Relaxed structures from a DFT study of SiMe3(NHSiMe3) adsorbed on hydroxylated bixbyite Y2O3(111), with 3.1 bridging OH per nm²

They can include metastable forms and reference structures, such as a clean host or a free molecule. Learned potentials proposed many of the starting structures, and made any amorphous part.

A slab (C6H31NO78Si2Y48), relaxed in r2SCAN+rVV10 with the first 49 atoms held:
166
Lattice="14.9658 0 0 -7.4829 12.9608 0 0 0 35" pbc="T T F"
H -1.825 3.313 5.002
H 5.525 9.718 5.001
H -3.696 12.884 5
H 0.259 6.599 5.153
H -1.896 9.438 5.152
H 1.629 9.884 5.155
O -1.912 3.443 5.949
O 5.454 9.578 5.948
O -3.539 12.895 5.947
O 0.044 6.606 6.089
O -1.782 9.615 6.089
O 1.737 9.692 6.09
O 3.625 6.319 6.573
O -3.821 6.657 6.573
O 0.195 12.936 6.573
O 10.947 0.073 6.771
O 9.253 3.142 6.771
O 2.075 3.438 6.77
O 5.58 3.372 6.772
O 7.615 6.438 6.772
O 9.425 9.44 6.77
Y -1.958 5.545 7.085
Y 3.656 8.487 7.086
Y -1.699 11.879 7.085
Y 3.739 2.058 7.239
Y 7.326 2.067 7.162
Y 11.31 2.204 7.24
Y 9.509 5.306 7.162
Y 5.612 5.577 7.162
Y 7.397 8.688 7.24
Y 1.765 5.472 7.426
Y -0.001 8.637 7.362
Y -3.624 8.691 7.426
Y 1.857 11.748 7.427
Y 0.221 2.395 7.503
Y -5.519 11.567 7.505
Y 5.295 11.95 7.504
O 1.839 0.818 7.775
O 13.335 1.179 7.775
O 7.274 10.954 7.776
O 5.481 0.798 8.087
O 11.531 4.343 8.086
O -0.264 4.528 8.118
O 5.435 7.81 8.087
O 3.69 10.464 8.118
O -3.429 10.92 8.118
O -1.657 7.545 8.301
O 1.773 7.75 8.301
O -0.12 10.617 8.302
O 7.571 2.314 9.308
O 5.704 5.241 9.308
O 9.174 5.396 9.309
O 11.026 1.927 9.478
O 3.641 2.444 9.479
O 7.782 8.581 9.479
O 2.049 5.156 9.643
O -4.036 8.607 9.645
O 1.991 12.151 9.643
O 0.229 2.148 9.733
O -5.737 11.684 9.735
O 5.503 12.079 9.734
Y 2.101 0.946 10.114
Y 13.094 1.343 10.111
Y 7.252 10.664 10.11
Y 5.616 1.342 10.19
Y 10.994 4.189 10.189
Y 5.845 7.418 10.187
Y 0.005 4.322 10.324
Y -3.741 10.791 10.326
Y 3.728 10.8 10.323
Y 7.484 4.315 10.36
Y 9.129 1.215 10.489
Y 3.974 4.44 10.489
Y 1.88 7.294 10.533
Y 9.35 7.295 10.488
Y -2.099 7.685 10.539
Y 0.223 10.938 10.536
O -0.222 6.486 10.911
O 1.968 9.522 10.909
O -1.753 9.908 10.914
O 4.024 0.022 11.012
O 12.931 3.471 11.008
O 5.487 9.455 11.01
O 7.185 0.065 11.19
O 11.32 6.19 11.19
O 3.955 6.703 11.191
O 5.784 3.231 11.396
O 9.275 3.391 11.394
O 7.394 6.329 11.393
O 13.184 0.864 12.346
O 7.616 10.975 12.35
O 1.642 1.108 12.352
O 0.275 4.119 12.528
O -4.048 10.657 12.534
O 3.767 11.12 12.533
O 9.534 0.826 12.587
O 3.435 4.29 12.592
O 9.479 7.838 12.589
O 1.664 7.455 12.825
O 0.197 10.655 12.848
O -1.831 7.805 12.856
Y -1.759 3.156 13.215
Y -0.196 6.24 13.154
Y 2.161 9.66 13.157
Y 5.624 9.862 13.203
Y -1.969 10.014 13.155
Y -3.867 12.902 13.221
Y 7.48 12.957 13.289
Y 3.656 6.423 13.414
Y -3.731 6.577 13.426
Y 0.085 12.908 13.429
Y 9.358 3.05 13.546
Y 5.452 3.329 13.548
Y 7.653 6.569 13.541
Y 11.318 0.141 13.575
Y 1.948 3.081 13.574
Y 9.18 9.725 13.573
O 7.348 2.195 13.923
O -2.058 5.196 13.874
O 9.399 5.262 13.923
O 5.71 5.504 13.924
O 4.009 8.577 13.943
O -1.948 12.148 13.877
O 3.811 1.971 14.095
O 11.357 2.31 14.093
O 7.273 8.669 14.094
O 5.741 11.899 14.543
O -0.048 2.032 14.562
O -5.701 11.978 14.561
O 1.848 5.242 14.681
O -3.909 8.717 14.703
O 2.023 11.987 14.7
H 1.269 8.011 15.117
H -0.281 2.035 15.494
H 5.854 11.654 15.466
H -5.598 12.159 15.499
H 1.735 5.375 15.627
H 0.882 9.704 15.586
H 2.016 11.822 15.647
H -3.754 8.734 15.651
H 3.821 8.756 15.841
C 0.941 8.665 15.935
H -0.077 8.367 16.209
H 6.731 9.763 16.167
H 5.934 6.741 16.25
N 3.703 8.819 16.868
C 6.443 9.901 17.215
C 5.93 6.914 17.331
Si 2.102 8.505 17.41
H 6.039 10.905 17.381
H 2.408 6.033 17.469
H 6.957 6.819 17.696
Si 5.198 8.591 17.714
H 5.341 6.11 17.784
H 7.353 9.81 17.816
C 1.909 6.769 18.106
H 0.859 6.482 18.21
H 1.611 10.749 18.349
C 1.536 9.721 18.712
H 0.492 9.539 18.982
H 2.367 6.683 19.094
C 4.904 8.755 19.556
H 2.128 9.648 19.626
H 4.569 9.759 19.822
H 4.17 8.042 19.938
H 5.84 8.569 20.091

A slab (C6H31NO78Si2Y48), relaxed in r2SCAN+rVV10 with the first 49 atoms held:
166
Lattice="14.9658 0 0 -7.4829 12.9608 0 0 0 35" pbc="T T F"
H -1.825 3.313 5.002
H 5.525 9.718 5.001
H -3.696 12.884 5
H 0.259 6.599 5.153
H -1.896 9.438 5.152
H 1.629 9.884 5.155
O -1.912 3.443 5.949
O 5.454 9.578 5.948
O -3.539 12.895 5.947
O 0.044 6.606 6.089
O -1.782 9.615 6.089
O 1.737 9.692 6.09
O 3.625 6.319 6.573
O -3.821 6.657 6.573
O 0.195 12.936 6.573
O 10.947 0.073 6.771
O 9.253 3.142 6.771
O 2.075 3.438 6.77
O 5.58 3.372 6.772
O 7.615 6.438 6.772
O 9.425 9.44 6.77
Y -1.958 5.545 7.085
Y 3.656 8.487 7.086
Y -1.699 11.879 7.085
Y 3.739 2.058 7.239
Y 7.326 2.067 7.162
Y 11.31 2.204 7.24
Y 9.509 5.306 7.162
Y 5.612 5.577 7.162
Y 7.397 8.688 7.24
Y 1.765 5.472 7.426
Y -0.001 8.637 7.362
Y -3.624 8.691 7.426
Y 1.857 11.748 7.427
Y 0.221 2.395 7.503
Y -5.519 11.567 7.505
Y 5.295 11.95 7.504
O 1.839 0.818 7.775
O 13.335 1.179 7.775
O 7.274 10.954 7.776
O 5.481 0.798 8.087
O 11.531 4.343 8.086
O -0.264 4.528 8.118
O 5.435 7.81 8.087
O 3.69 10.464 8.118
O -3.429 10.92 8.118
O -1.657 7.545 8.301
O 1.773 7.75 8.301
O -0.12 10.617 8.302
O 7.568 2.318 9.307
O 5.698 5.243 9.31
O 9.173 5.398 9.307
O 11.024 1.927 9.476
O 3.64 2.446 9.48
O 7.78 8.582 9.478
O 2.047 5.155 9.644
O -4.034 8.607 9.645
O 1.99 12.151 9.643
O 0.228 2.146 9.731
O -5.735 11.681 9.733
O 5.502 12.081 9.733
Y 2.1 0.944 10.108
Y 13.091 1.343 10.109
Y 7.252 10.664 10.107
Y 5.614 1.345 10.19
Y 10.99 4.191 10.188
Y 5.835 7.42 10.192
Y 0.001 4.321 10.319
Y -3.738 10.789 10.323
Y 3.729 10.803 10.324
Y 7.48 4.32 10.361
Y 9.127 1.219 10.483
Y 3.972 4.445 10.497
Y 1.88 7.29 10.536
Y 9.346 7.296 10.486
Y -2.098 7.683 10.541
Y 0.227 10.939 10.537
O -0.222 6.482 10.914
O 1.971 9.518 10.908
O -1.747 9.907 10.916
O 4.025 0.02 11.006
O 12.926 3.469 11.005
O 5.485 9.463 11.005
O 7.184 0.065 11.189
O 11.319 6.191 11.191
O 3.945 6.701 11.199
O 5.784 3.231 11.4
O 9.271 3.395 11.391
O 7.393 6.335 11.388
O 13.178 0.864 12.348
O 1.636 1.1 12.342
O 7.619 10.984 12.345
O 0.265 4.106 12.517
O -4.043 10.654 12.532
O 3.758 11.129 12.54
O 9.53 0.836 12.579
O 3.433 4.287 12.601
O 9.477 7.839 12.587
O 1.652 7.457 12.842
O -1.83 7.803 12.864
O 0.209 10.657 12.86
Y -1.765 3.153 13.21
Y -0.199 6.221 13.157
Y 2.168 9.645 13.15
Y 5.627 9.871 13.2
Y -1.963 10.015 13.153
Y -3.867 12.898 13.211
Y 7.478 12.959 13.284
Y -3.735 6.579 13.426
Y 0.084 12.916 13.428
Y 9.353 3.055 13.542
Y 3.635 6.412 13.45
Y 7.648 6.577 13.541
Y 11.308 0.153 13.575
Y 1.937 3.069 13.56
Y 5.444 3.332 13.554
Y 9.181 9.729 13.568
O 7.345 2.203 13.94
O -2.066 5.191 13.872
O 9.391 5.264 13.926
O 5.705 5.513 13.902
O 4.033 8.579 13.914
O -1.947 12.148 13.876
O 3.802 1.96 14.08
O 11.35 2.317 14.096
O 7.274 8.689 14.087
O -0.053 2.025 14.559
O 5.74 11.903 14.56
O -5.701 11.981 14.559
O 1.774 5.206 14.651
O -3.918 8.715 14.706
O 2.014 12.068 14.735
H 1.294 8.075 15.136
H -0.28 2.052 15.492
H 5.852 11.698 15.492
H -5.572 12.181 15.49
H 1.825 5.35 15.599
H 4.252 7.787 15.709
H -3.767 8.725 15.655
H 1.928 11.962 15.685
H 1.884 9.631 15.819
H 4.09 4.187 15.89
H 6.845 7.451 15.957
C 1.432 8.66 16.052
H 7.427 5.774 16.219
N 3.933 7.135 16.444
H 5.698 3.729 16.494
H 0.45 8.861 16.49
C 4.779 4.275 16.734
C 6.87 6.608 16.657
Si 5.14 6.079 17.147
H 0.745 5.945 17.245
Si 2.518 7.716 17.26
H 7.432 6.941 17.535
H 4.314 3.751 17.573
C 1.529 6.266 17.938
H 2.156 5.396 18.151
H 3.544 9.713 18.311
C 2.887 8.91 18.656
H 1.03 6.541 18.87
C 5.074 6.187 19.024
H 1.962 9.37 19.017
H 5.78 5.459 19.437
H 4.094 5.961 19.45
H 5.378 7.173 19.38
H 3.371 8.428 19.506

A slab (C6H31NO78Si2Y48), relaxed in r2SCAN+rVV10 with the first 49 atoms held:
166
Lattice="14.9658 0 0 -7.4829 12.9608 0 0 0 35" pbc="T T F"
H -1.825 3.313 5.002
H 5.525 9.718 5.001
H -3.696 12.884 5
H 0.259 6.599 5.153
H -1.896 9.438 5.152
H 1.629 9.884 5.155
O -1.912 3.443 5.949
O 5.454 9.578 5.948
O -3.539 12.895 5.947
O 0.044 6.606 6.089
O -1.782 9.615 6.089
O 1.737 9.692 6.09
O 3.625 6.319 6.573
O -3.821 6.657 6.573
O 0.195 12.936 6.573
O 10.947 0.073 6.771
O 9.253 3.142 6.771
O 2.075 3.438 6.77
O 5.58 3.372 6.772
O 7.615 6.438 6.772
O 9.425 9.44 6.77
Y -1.958 5.545 7.085
Y 3.656 8.487 7.086
Y -1.699 11.879 7.085
Y 3.739 2.058 7.239
Y 7.326 2.067 7.162
Y 11.31 2.204 7.24
Y 9.509 5.306 7.162
Y 5.612 5.577 7.162
Y 7.397 8.688 7.24
Y 1.765 5.472 7.426
Y -0.001 8.637 7.362
Y -3.624 8.691 7.426
Y 1.857 11.748 7.427
Y 0.221 2.395 7.503
Y -5.519 11.567 7.505
Y 5.295 11.95 7.504
O 1.839 0.818 7.775
O 13.335 1.179 7.775
O 7.274 10.954 7.776
O 5.481 0.798 8.087
O 11.531 4.343 8.086
O -0.264 4.528 8.118
O 5.435 7.81 8.087
O 3.69 10.464 8.118
O -3.429 10.92 8.118
O -1.657 7.545 8.301
O 1.773 7.75 8.301
O -0.12 10.617 8.302
O 7.572 2.314 9.306
O 5.701 5.243 9.307
O 9.171 5.392 9.306
O 11.028 1.927 9.478
O 3.638 2.443 9.477
O 7.776 8.581 9.477
O 2.042 5.161 9.644
O -4.043 8.608 9.643
O 1.994 12.152 9.642
O 0.23 2.149 9.735
O -5.737 11.683 9.738
O 5.506 12.08 9.735
Y 2.101 0.944 10.115
Y 13.095 1.343 10.113
Y 7.252 10.662 10.114
Y 5.615 1.342 10.188
Y 10.992 4.189 10.188
Y 5.837 7.42 10.188
Y 0.007 4.322 10.326
Y -3.74 10.788 10.331
Y 3.734 10.8 10.322
Y 7.481 4.315 10.358
Y 9.131 1.217 10.487
Y 3.97 4.441 10.48
Y 1.871 7.3 10.539
Y 9.341 7.292 10.482
Y -2.114 7.687 10.534
Y 0.224 10.942 10.53
O -0.228 6.49 10.91
O 1.976 9.521 10.912
O -1.75 9.908 10.909
O 4.025 0.018 11.013
O 12.933 3.473 11.012
O 5.489 9.455 11.014
O 7.187 0.072 11.183
O 11.308 6.186 11.184
O 3.938 6.707 11.189
O 5.784 3.229 11.389
O 9.273 3.39 11.392
O 7.386 6.329 11.389
O 13.184 0.867 12.35
O 1.644 1.105 12.353
O 7.614 10.976 12.354
O 0.275 4.134 12.541
O -4.037 10.646 12.548
O 3.78 11.131 12.53
O 9.537 0.826 12.588
O 3.434 4.281 12.574
O 9.465 7.838 12.578
O -1.867 7.802 12.836
O 0.203 10.674 12.816
O 1.627 7.475 12.875
Y -0.226 6.251 13.138
Y -1.758 3.159 13.22
Y 2.17 9.685 13.156
Y 5.622 9.854 13.215
Y -1.946 10.016 13.157
Y -3.865 12.896 13.221
Y -7.482 12.958 13.29
Y 3.653 6.417 13.416
Y -3.752 6.575 13.423
Y 0.085 12.912 13.415
Y 9.356 3.05 13.543
Y 5.45 3.328 13.54
Y 7.641 6.567 13.539
Y 11.324 0.146 13.572
Y 1.957 3.085 13.581
Y 9.172 9.717 13.576
O 7.348 2.195 13.921
O -2.07 5.199 13.88
O 9.385 5.259 13.922
O 5.705 5.5 13.909
O 3.993 8.576 13.921
O -1.941 12.149 13.878
O 3.815 1.965 14.093
O 11.356 2.312 14.098
O 7.266 8.665 14.102
O -0.047 2.033 14.564
O 5.75 11.903 14.556
O -5.698 11.978 14.564
O 1.965 5.199 14.716
O -3.981 8.659 14.737
H -0.099 8.656 14.711
O 2.025 11.939 14.682
H -0.278 2.047 15.496
H 5.821 11.708 15.495
H -5.579 12.174 15.497
H 1.998 11.762 15.627
H 1.89 5.387 15.655
H 2.451 8.091 15.685
H -3.871 8.666 15.692
C -0.416 9.041 15.689
H -0.246 10.123 15.694
H -1.489 8.845 15.788
H 5.324 7.672 15.936
H 4.188 10.531 16.212
H -0.18 5.901 16.279
N 2.22 8.237 16.668
H 4.745 6.377 16.996
C 5.041 7.429 16.964
Si 0.542 8.187 17.064
C -0.14 6.449 17.225
C 4.203 10.335 17.288
H -1.163 6.472 17.613
H 5.934 7.539 17.587
Si 3.683 8.553 17.561
H 5.21 10.532 17.668
H 3.518 11.04 17.768
H 0.462 5.859 17.922
C 0.187 9.096 18.656
H -0.892 9.246 18.743
H 0.659 10.081 18.681
C 3.394 8.273 19.389
H 0.511 8.541 19.537
H 2.946 7.296 19.585
H 2.76 9.034 19.844
H 4.357 8.298 19.905

A slab (C6H31NO78Si2Y48), relaxed in r2SCAN+rVV10 with the first 49 atoms held:
166
Lattice="14.9658 0 0 -7.4829 12.9608 0 0 0 35" pbc="T T F"
H -1.825 3.313 5.002
H 5.525 9.718 5.001
H -3.696 12.884 5
H 0.259 6.599 5.153
H -1.896 9.438 5.152
H 1.629 9.884 5.155
O -1.912 3.443 5.949
O 5.454 9.578 5.948
O -3.539 12.895 5.947
O 0.044 6.606 6.089
O -1.782 9.615 6.089
O 1.737 9.692 6.09
O 3.625 6.319 6.573
O -3.821 6.657 6.573
O 0.195 12.936 6.573
O 10.947 0.073 6.771
O 9.253 3.142 6.771
O 2.075 3.438 6.77
O 5.58 3.372 6.772
O 7.615 6.438 6.772
O 9.425 9.44 6.77
Y -1.958 5.545 7.085
Y 3.656 8.487 7.086
Y -1.699 11.879 7.085
Y 3.739 2.058 7.239
Y 7.326 2.067 7.162
Y 11.31 2.204 7.24
Y 9.509 5.306 7.162
Y 5.612 5.577 7.162
Y 7.397 8.688 7.24
Y 1.765 5.472 7.426
Y -0.001 8.637 7.362
Y -3.624 8.691 7.426
Y 1.857 11.748 7.427
Y 0.221 2.395 7.503
Y -5.519 11.567 7.505
Y 5.295 11.95 7.504
O 1.839 0.818 7.775
O 13.335 1.179 7.775
O 7.274 10.954 7.776
O 5.481 0.798 8.087
O 11.531 4.343 8.086
O -0.264 4.528 8.118
O 5.435 7.81 8.087
O 3.69 10.464 8.118
O -3.429 10.92 8.118
O -1.657 7.545 8.301
O 1.773 7.75 8.301
O -0.12 10.617 8.302
O 7.571 2.314 9.308
O 5.703 5.241 9.308
O 9.174 5.396 9.308
O 11.025 1.927 9.478
O 3.64 2.444 9.479
O 7.78 8.581 9.479
O 2.048 5.156 9.643
O -4.038 8.607 9.644
O 1.991 12.151 9.643
O 0.229 2.147 9.733
O -5.738 11.684 9.736
O 5.503 12.078 9.734
Y 2.1 0.945 10.113
Y 13.093 1.342 10.112
Y 7.251 10.663 10.111
Y 5.615 1.342 10.19
Y 10.993 4.189 10.189
Y 5.843 7.418 10.187
Y 0.004 4.322 10.324
Y -3.741 10.79 10.326
Y 3.728 10.8 10.323
Y 7.484 4.315 10.36
Y 9.129 1.216 10.489
Y 3.974 4.441 10.489
Y 1.879 7.293 10.532
Y 9.348 7.294 10.488
Y -2.101 7.685 10.538
Y 0.221 10.94 10.534
O -0.224 6.485 10.91
O 1.967 9.522 10.907
O -1.754 9.908 10.913
O 4.024 0.022 11.012
O 12.931 3.47 11.008
O 5.486 9.454 11.012
O 7.185 0.067 11.188
O 11.318 6.19 11.189
O 3.953 6.703 11.192
O 5.783 3.231 11.395
O 9.274 3.391 11.394
O 7.392 6.329 11.392
O 13.182 0.862 12.347
O 1.641 1.107 12.352
O 7.614 10.974 12.351
O 0.273 4.119 12.529
O -4.049 10.656 12.535
O 3.766 11.119 12.533
O 9.534 0.825 12.587
O 3.434 4.289 12.592
O 9.476 7.838 12.588
O 1.661 7.455 12.823
O 0.195 10.659 12.841
O -1.835 7.804 12.853
Y -1.76 3.155 13.216
Y -0.2 6.24 13.152
Y 2.157 9.662 13.151
Y 5.62 9.86 13.207
Y -1.969 10.013 13.154
Y -3.868 12.901 13.221
Y 7.479 12.955 13.29
Y 3.651 6.422 13.416
Y -3.733 6.577 13.425
Y 0.083 12.909 13.427
Y 9.358 3.05 13.546
Y 5.451 3.33 13.548
Y 7.651 6.568 13.541
Y 11.317 0.14 13.576
Y 1.947 3.08 13.573
Y 9.177 9.724 13.573
O 7.347 2.195 13.923
O -2.061 5.196 13.872
O 9.396 5.262 13.923
O 5.708 5.505 13.925
O 3.999 8.579 13.946
O -1.949 12.146 13.878
O 3.81 1.97 14.094
O 11.355 2.309 14.094
O 7.27 8.668 14.096
O 5.742 11.898 14.546
O -0.048 2.031 14.562
O -5.701 11.978 14.562
O 1.852 5.24 14.68
O -3.912 8.714 14.703
O 2.019 11.98 14.698
H 1.113 8.024 15.06
H -0.282 2.035 15.494
H 0.704 9.719 15.49
H 5.855 11.648 15.469
H -5.594 12.162 15.499
H 1.75 5.375 15.626
H 2.006 11.807 15.644
H -3.76 8.73 15.652
H 3.639 8.685 15.825
C 0.749 8.685 15.858
H -0.278 8.389 16.095
H 6.528 9.638 16.189
H 5.765 6.63 16.295
N 3.487 8.714 16.848
C 6.214 9.793 17.227
C 5.695 6.804 17.374
Si 1.861 8.534 17.371
H 5.791 10.794 17.359
H 1.952 6.046 17.562
Si 4.964 8.488 17.724
H 5.072 6.008 17.79
H 6.698 6.697 17.799
H 7.112 9.729 17.848
C 1.533 6.86 18.159
H 1.527 10.854 18.198
H 0.462 6.674 18.284
C 1.349 9.852 18.596
H 0.285 9.771 18.832
H 1.991 6.788 19.148
H 1.9 9.768 19.534
C 4.636 8.67 19.559
H 4.314 9.683 19.812
H 3.88 7.974 19.929
H 5.556 8.47 20.114
